Relaxed surfaces of Sr4B4N4CoNi3 (P-42m)

Miller indices refer to the conventional cell with roughly a = 5.2 Å, c = 7.7 Å. A slab's termination, or an adsorbate's site, needn't be the most stable one. Unless it was free, the lattice is the bulk crystal's, which may come from another functional.

A (001) slab with B4CoNi3Sr4 beyond the crystal's formula (16 B, 4 Co, 12 N, 12 Ni and 16 Sr atoms), relaxed in r2SCAN:
60
Lattice="7.3724 0 0 0 7.3724 0 0 0 28.2086" pbc="T T F"
Sr 0 1.772 7.684
Sr 3.686 1.77 7.688
Sr 0 5.601 7.684
Sr 3.686 5.602 7.688
N 1.854 0 7.781
N 5.518 0 7.781
B 1.774 0 9.194
B 5.598 0 9.194
B 1.887 3.686 9.433
B 5.485 3.686 9.433
Ni 0 3.686 10.143
Co 0 0 10.246
Ni 1.846 1.853 10.212
Ni 5.527 1.853 10.212
Co 3.686 3.686 10.171
Ni 1.846 5.52 10.212
Ni 5.527 5.52 10.212
Ni 3.686 0 10.252
B 0 1.775 11.318
B 3.686 1.915 11.328
B 3.686 5.457 11.328
B 0 5.598 11.318
N 0 1.847 12.707
N 3.686 1.83 12.715
N 0 5.525 12.707
N 3.686 5.542 12.715
Sr 1.847 0 12.817
Sr 5.526 0 12.817
Sr 1.837 3.686 12.813
Sr 5.536 3.686 12.813
Sr 0 1.847 15.392
Sr 3.686 1.837 15.396
Sr 0 5.526 15.392
Sr 3.686 5.536 15.396
N 1.847 0 15.502
N 5.525 0 15.502
N 1.83 3.686 15.493
N 5.542 3.686 15.493
B 1.775 0 16.89
B 5.598 0 16.89
B 1.915 3.686 16.88
B 5.457 3.686 16.88
Co 0 0 17.963
Ni 1.853 1.846 17.997
Ni 5.52 1.846 17.997
Ni 0 3.686 17.956
Co 3.686 3.686 18.037
Ni 1.853 5.527 17.997
Ni 5.52 5.527 17.997
Ni 3.686 0 18.066
B 3.686 1.887 18.775
B 3.686 5.485 18.775
B 0 1.774 19.015
B 0 5.598 19.015
N 0 1.854 20.427
N 0 5.518 20.427
Sr 1.772 0 20.524
Sr 5.601 0 20.524
Sr 1.77 3.686 20.52
Sr 5.602 3.686 20.52

A (001) slab with B8Co2N2Ni6Sr8 beyond the crystal's formula (16 B, 4 Co, 10 N, 12 Ni and 16 Sr atoms), relaxed in r2SCAN:
58
Lattice="7.3724 0 0 0 7.3724 0 0 0 28.2086" pbc="T T F"
Sr 3.716 1.809 7.703
Sr 7.336 1.806 7.705
Sr 3.716 5.566 7.703
Sr 7.335 5.569 7.705
N 5.507 0.002 7.768
B 5.6 0.001 9.179
B 1.799 0.001 9.426
B 1.894 3.687 9.376
B 5.484 3.687 9.407
Co 0.016 0.001 10.209
Ni 3.673 0.001 10.204
Ni 1.846 1.854 10.181
Ni 5.53 1.854 10.208
Ni 0.008 3.687 10.15
Co 3.681 3.687 10.174
Ni 1.846 5.521 10.181
Ni 5.53 5.521 10.208
B 0.009 1.78 11.326
B 3.679 1.93 11.332
B 3.679 5.444 11.332
B 0.009 5.594 11.325
N 3.688 1.832 12.715
N 7.369 1.85 12.711
N 3.688 5.543 12.715
N 7.369 5.524 12.709
Sr 1.848 0.002 12.817
Sr 5.524 0.002 12.803
Sr 1.835 3.686 12.815
Sr 5.536 3.686 12.812
Sr 3.687 1.837 15.396
Sr 7.37 1.848 15.406
Sr 3.687 5.537 15.393
Sr 7.37 5.524 15.391
N 1.849 0.004 15.499
N 5.522 0.004 15.497
N 1.83 3.684 15.493
N 5.541 3.684 15.493
B 1.929 3.693 16.876
B 5.442 3.693 16.876
B 1.778 7.363 16.884
B 5.592 7.363 16.882
Ni 1.851 1.842 18
Ni 5.519 1.842 18
Co 3.685 3.691 18.035
Ni 7.371 3.7 18.004
Ni 1.851 5.526 18.027
Ni 5.519 5.527 18.028
Co 7.371 7.357 17.999
Ni 3.685 7.364 18.058
B 3.685 1.888 18.801
B 3.685 5.479 18.833
B 7.371 5.573 18.783
B 7.371 1.773 19.029
N 7.371 1.866 20.441
Sr 1.803 0.037 20.503
Sr 5.566 0.037 20.503
Sr 1.807 3.657 20.505
Sr 5.563 3.657 20.505

A (001) slab with B4CoN2Ni3Sr4 beyond the crystal's formula (16 B, 4 Co, 14 N, 12 Ni and 16 Sr atoms), relaxed in r2SCAN:
62
Lattice="7.3724 0 0 0 7.3724 0 0 0 28.2086" pbc="T T F"
Sr 0.035 1.804 7.701
Sr 3.649 1.808 7.706
Sr 0.035 5.57 7.7
Sr 3.649 5.566 7.707
N 1.852 0.001 7.801
N 5.508 0.001 7.769
N 1.812 3.687 7.753
B 1.912 3.687 9.146
B 1.778 0.001 9.211
B 5.599 0.001 9.164
B 5.491 3.687 9.584
Ni 5.53 1.829 10.222
Ni 1.847 1.852 10.246
Ni 0.007 3.687 10.203
Co 3.682 3.687 10.219
Ni 1.847 5.522 10.246
Ni 5.53 5.545 10.222
Ni 3.689 0.001 10.254
Co 7.369 0.001 10.25
B 0.01 1.767 11.321
B 3.68 1.895 11.323
B 3.68 5.479 11.322
B 0.01 5.607 11.321
N 3.685 1.836 12.713
N 0.001 1.852 12.711
N 0.001 5.521 12.711
N 3.685 5.537 12.712
Sr 1.846 0.001 12.814
Sr 5.526 0 12.822
Sr 1.838 3.687 12.82
Sr 5.535 3.687 12.802
Sr 0 1.846 15.387
Sr 3.686 1.838 15.406
Sr -0.001 5.526 15.395
Sr 3.686 5.535 15.389
N 1.835 3.688 15.497
N 5.536 3.688 15.496
N 1.852 7.371 15.498
N 5.52 7.371 15.497
B 1.894 3.693 16.887
B 5.478 3.693 16.885
B 1.766 7.363 16.887
B 5.606 7.363 16.887
Co -0.001 0.004 17.958
Ni 1.828 1.842 17.987
Ni 5.544 1.843 17.986
Ni -0.001 3.683 17.955
Co 3.686 3.691 17.989
Ni 1.85 5.526 17.962
Ni 5.521 5.525 17.962
Ni 3.686 7.366 18.006
B 3.686 1.882 18.625
B 7.372 1.774 19.045
B -0.001 5.594 18.998
B 3.686 5.46 19.063
N 7.372 1.864 20.439
N -0.001 5.52 20.407
Sr 1.807 3.723 20.501
Sr 5.564 3.723 20.502
N 3.685 5.56 20.455
Sr 1.803 7.337 20.509
Sr 5.568 7.337 20.508

A (001) slab (8 B, 2 Co, 8 N, 6 Ni and 8 Sr atoms), relaxed in r2SCAN:
32
Lattice="5.2131 0 0 0 5.2131 0 0 0 28.2086" pbc="T T F"
Sr 3.91 1.303 7.676
Sr 1.303 3.91 7.676
N 1.314 1.314 7.79
N 3.899 3.899 7.79
B 1.254 1.254 9.176
B 3.959 3.959 9.176
Ni 2.607 0 10.248
Ni 0 2.607 10.248
Ni 2.607 2.607 10.247
Co 0 0 10.251
B 3.958 1.255 11.333
B 1.255 3.958 11.333
N 3.905 1.309 12.722
N 1.309 3.905 12.722
Sr 1.306 1.306 12.811
Sr 3.907 3.907 12.811
Sr 3.907 1.306 15.398
Sr 1.306 3.907 15.398
N 1.309 1.309 15.487
N 3.905 3.905 15.487
B 1.255 1.255 16.876
B 3.958 3.958 16.876
Co 0 0 17.957
Ni 2.607 0 17.96
Ni 0 2.607 17.96
Ni 2.607 2.607 17.961
B 3.959 1.254 19.033
B 1.254 3.959 19.033
N 3.899 1.314 20.419
N 1.314 3.899 20.419
Sr 1.303 1.303 20.533
Sr 3.91 3.91 20.533

A (001) slab with B2CoNi3Sr4 beyond the crystal's formula (14 B, 4 Co, 12 N, 12 Ni and 16 Sr atoms), relaxed in r2SCAN:
58
Lattice="7.3724 0 0 0 7.3724 0 0 0 28.2086" pbc="T T F"
Sr 3.676 1.754 7.769
Sr 7.36 1.752 7.769
Sr 3.676 5.614 7.767
Sr 7.36 5.615 7.77
N 1.842 7.37 7.78
N 5.507 7.37 7.818
B 1.771 7.37 9.197
B 5.591 7.37 9.237
B 1.883 3.685 9.667
Ni 1.845 1.811 10.238
Co 3.706 3.686 10.184
Ni 7.358 3.685 10.198
Ni 1.845 5.559 10.24
Ni 5.527 1.821 10.271
Ni 5.525 5.548 10.272
Co 0.008 7.37 10.265
Ni 3.676 7.37 10.267
B 7.34 1.78 11.32
B 3.725 1.907 11.31
B 3.724 5.463 11.319
B 7.34 5.589 11.319
N 3.686 1.838 12.7
N 0.003 1.851 12.71
N 0.002 5.518 12.71
N 3.686 5.53 12.708
Sr 1.846 3.685 12.787
Sr 5.535 3.685 12.828
Sr 1.848 7.369 12.824
Sr 5.523 7.37 12.817
Sr 0.003 1.849 15.391
Sr 3.687 1.837 15.38
Sr 0.003 5.524 15.384
Sr 3.687 5.527 15.421
N 1.842 3.687 15.5
N 5.535 3.686 15.509
N 1.854 7.37 15.499
N 5.522 7.37 15.499
B 1.783 0.032 16.889
B 5.593 0.032 16.889
B 1.91 3.648 16.89
B 5.466 3.648 16.898
Ni 1.825 1.847 17.936
Ni 5.551 1.845 17.938
Ni 0.003 3.697 17.941
Co 0.002 7.365 17.943
Ni 3.688 0.014 18.011
Co 3.686 3.666 18.025
Ni 1.814 5.527 17.969
Ni 5.562 5.528 17.97
B 3.687 5.489 18.542
B 0.002 1.781 18.972
B 0.002 5.602 19.012
Sr 1.757 0.013 20.438
Sr 5.62 0.012 20.44
N 0.003 1.865 20.391
Sr 1.758 3.696 20.442
Sr 5.618 3.696 20.44
N 0.003 5.531 20.429

A (001) slab with B4CoNi3Sr6 beyond the crystal's formula (16 B, 4 Co, 12 N, 12 Ni and 18 Sr atoms), relaxed in r2SCAN:
62
Lattice="5.2131 0 0 0 10.4262 0 0 0 33.3717" pbc="T T F"
Sr 3.913 6.529 7.683
Sr 1.295 1.294 10.243
N 3.912 6.521 10.159
Sr 3.908 3.848 10.321
Sr 3.911 9.176 10.336
N 3.879 1.315 10.355
Sr 1.315 6.517 10.372
B 3.963 6.461 11.603
B 3.963 1.252 11.751
B 1.274 3.933 12.111
B 1.28 9.15 12.115
Co 0.01 -0.001 12.808
Ni 2.613 0.006 12.811
Ni 0 2.596 12.807
Ni 2.6 2.604 12.8
Ni 2.624 5.227 12.76
Co 5.195 5.223 12.751
Ni 2.625 7.806 12.754
Ni 5.191 7.803 12.762
B 1.255 1.252 13.923
B 3.956 3.951 13.9
B 1.246 6.46 13.881
B 3.969 9.185 13.908
N 1.309 1.315 15.309
N 3.902 3.912 15.287
N 1.308 6.522 15.266
N 3.899 9.108 15.292
Sr 3.906 1.308 15.402
Sr 1.305 3.908 15.396
Sr 3.905 6.519 15.387
Sr 1.306 9.117 15.393
Sr 1.306 1.309 17.979
Sr 3.905 3.907 17.985
Sr 1.305 6.518 17.975
Sr 3.906 9.118 17.969
N 3.899 1.318 18.08
N 1.308 3.904 18.106
N 3.902 6.514 18.084
N 1.309 9.112 18.062
B 1.255 9.174 19.449
B 3.969 1.241 19.463
B 1.246 3.966 19.49
B 3.956 6.475 19.472
Co 0.01 0.001 20.564
Ni 2.625 2.621 20.617
Ni 5.191 2.623 20.609
Ni 2.624 5.199 20.612
Co 5.195 5.204 20.621
Ni 0 7.83 20.565
Ni 2.6 7.822 20.572
Ni 2.613 10.421 20.561
B 1.28 1.276 21.257
B 1.274 6.493 21.261
B 3.963 9.174 21.62
B 3.963 3.966 21.768
Sr 3.911 1.25 23.036
Sr 1.315 3.91 23
N 3.879 9.111 23.017
Sr 3.908 6.578 23.051
Sr 1.295 9.132 23.129
N 3.912 3.905 23.213
Sr 3.913 3.897 25.688

A (001) slab with B4CoN2Ni3Sr10 beyond the crystal's formula (16 B, 4 Co, 14 N, 12 Ni and 22 Sr atoms), relaxed in r2SCAN:
68
Lattice="5.2131 0 0 0 10.4262 0 0 0 33.3717" pbc="T T F"
Sr 1.301 3.462 7.725
Sr 3.911 6.524 7.681
Sr 1.305 9.59 7.721
N 1.302 3.857 10.241
N 3.91 6.522 10.236
N 1.303 9.19 10.235
Sr 1.311 6.53 10.32
Sr 3.903 3.881 10.384
Sr 3.902 9.156 10.384
Sr 1.304 1.317 10.549
B 1.255 3.966 11.676
B 3.959 6.474 11.666
B 1.251 9.173 11.67
B 3.938 1.28 12.251
Ni 0.026 2.636 12.84
Ni 2.605 2.639 12.834
Co 0 5.218 12.768
Ni 2.609 5.219 12.778
Ni 2.604 7.816 12.783
Ni 5.211 7.819 12.774
Co 0.017 10.4 12.827
Ni 2.596 10.392 12.837
B 1.259 6.474 13.842
B 1.261 1.252 13.942
B 3.96 3.973 13.897
B 3.96 9.153 13.905
N 1.312 6.516 15.237
N 1.317 1.313 15.328
N 3.912 3.928 15.29
N 3.906 9.091 15.29
Sr 3.911 1.309 15.41
Sr 1.313 3.912 15.406
Sr 3.911 6.517 15.38
Sr 1.308 9.114 15.394
Sr 1.308 1.312 17.978
Sr 3.911 3.91 17.992
Sr 1.313 6.514 17.965
N 1.317 9.113 18.044
Sr 3.911 9.117 17.962
N 3.906 1.335 18.081
N 1.312 3.91 18.135
N 3.912 6.498 18.082
B 1.261 9.174 19.429
B 3.96 1.273 19.467
B 1.259 3.952 19.53
B 3.96 6.453 19.474
Co 0.017 0.026 20.544
Ni 2.596 0.034 20.535
Ni 0.026 7.79 20.532
Ni 2.605 7.787 20.538
Ni 2.604 2.61 20.589
Ni 5.211 2.607 20.598
Co 0 5.208 20.604
Ni 2.609 5.207 20.594
B 3.938 9.146 21.121
B 1.251 1.253 21.702
B 3.959 3.952 21.706
B 1.255 6.46 21.696
Sr 1.304 9.109 22.823
Sr 3.902 1.271 22.988
Sr 3.903 6.545 22.988
N 1.303 1.237 23.137
Sr 1.311 3.897 23.052
N 3.91 3.904 23.135
N 1.302 6.569 23.13
Sr 1.301 6.964 25.647
Sr 1.305 0.837 25.651
Sr 3.911 3.903 25.69

A (001) slab with Sr8 beyond the crystal's formula (16 B, 4 Co, 16 N, 12 Ni and 24 Sr atoms), relaxed in r2SCAN:
72
Lattice="7.3724 0 0 0 7.3724 0 0 0 33.5581" pbc="T T F"
Sr 2.14 0.322 6.709
N 3.667 1.836 7.74
Sr 5.399 3.554 7.688
Sr 5.471 0.119 7.821
Sr 1.966 3.65 7.83
N 5.526 3.682 10.347
Sr 3.664 1.817 10.381
N 1.842 3.698 10.372
N 5.531 7.37 10.356
Sr 0.018 1.845 10.485
Sr 0.005 5.528 10.46
Sr 3.681 5.552 10.487
B 5.608 0.002 11.777
B 1.912 3.688 11.796
B 5.458 3.68 11.775
B 1.807 0.001 12.302
Ni 3.71 0.005 12.894
Co 7.35 0 12.9
Ni 5.53 1.849 12.887
Ni 1.84 1.875 12.905
Co 3.696 3.687 12.885
Ni 7.36 3.689 12.905
Ni 1.835 5.501 12.911
Ni 5.535 5.526 12.894
B 7.364 1.78 13.997
B 3.694 1.914 13.98
B 3.693 5.459 13.982
B 7.365 5.594 14
N 3.691 1.845 15.371
N 7.363 1.863 15.385
N 3.691 5.531 15.374
N 7.363 5.512 15.387
Sr 1.849 0.003 15.491
Sr 5.522 0.002 15.489
Sr 1.84 3.685 15.494
Sr 5.528 3.686 15.488
Sr 3.687 1.844 18.07
Sr 7.37 1.851 18.069
Sr 3.687 5.533 18.064
Sr 7.37 5.524 18.067
N 1.861 0.01 18.171
N 5.509 0.009 18.173
N 1.842 3.681 18.184
N 5.528 3.681 18.187
B 1.778 0.007 19.558
B 5.592 0.009 19.561
B 1.914 3.68 19.576
B 5.459 3.679 19.578
Ni 1.872 5.538 20.647
Co 0 0.023 20.658
Ni 3.684 0.012 20.653
Ni 1.847 1.838 20.664
Ni 5.524 1.842 20.671
Co 3.685 3.676 20.673
Ni 7.368 3.662 20.664
Ni 5.497 5.532 20.653
B 7.371 5.566 21.256
B 7.37 1.765 21.781
B 3.693 1.915 21.784
B 3.684 5.46 21.762
Sr 1.82 3.692 23.071
Sr 1.844 7.367 23.098
Sr 5.528 7.355 23.073
N 0.003 1.841 23.202
N 3.69 1.847 23.211
Sr 5.555 3.708 23.177
N 3.674 5.531 23.186
Sr 7.253 1.901 25.737
Sr 3.722 5.406 25.728
N 5.536 3.705 25.818
Sr 3.819 1.973 25.87
Sr 7.05 5.232 26.849
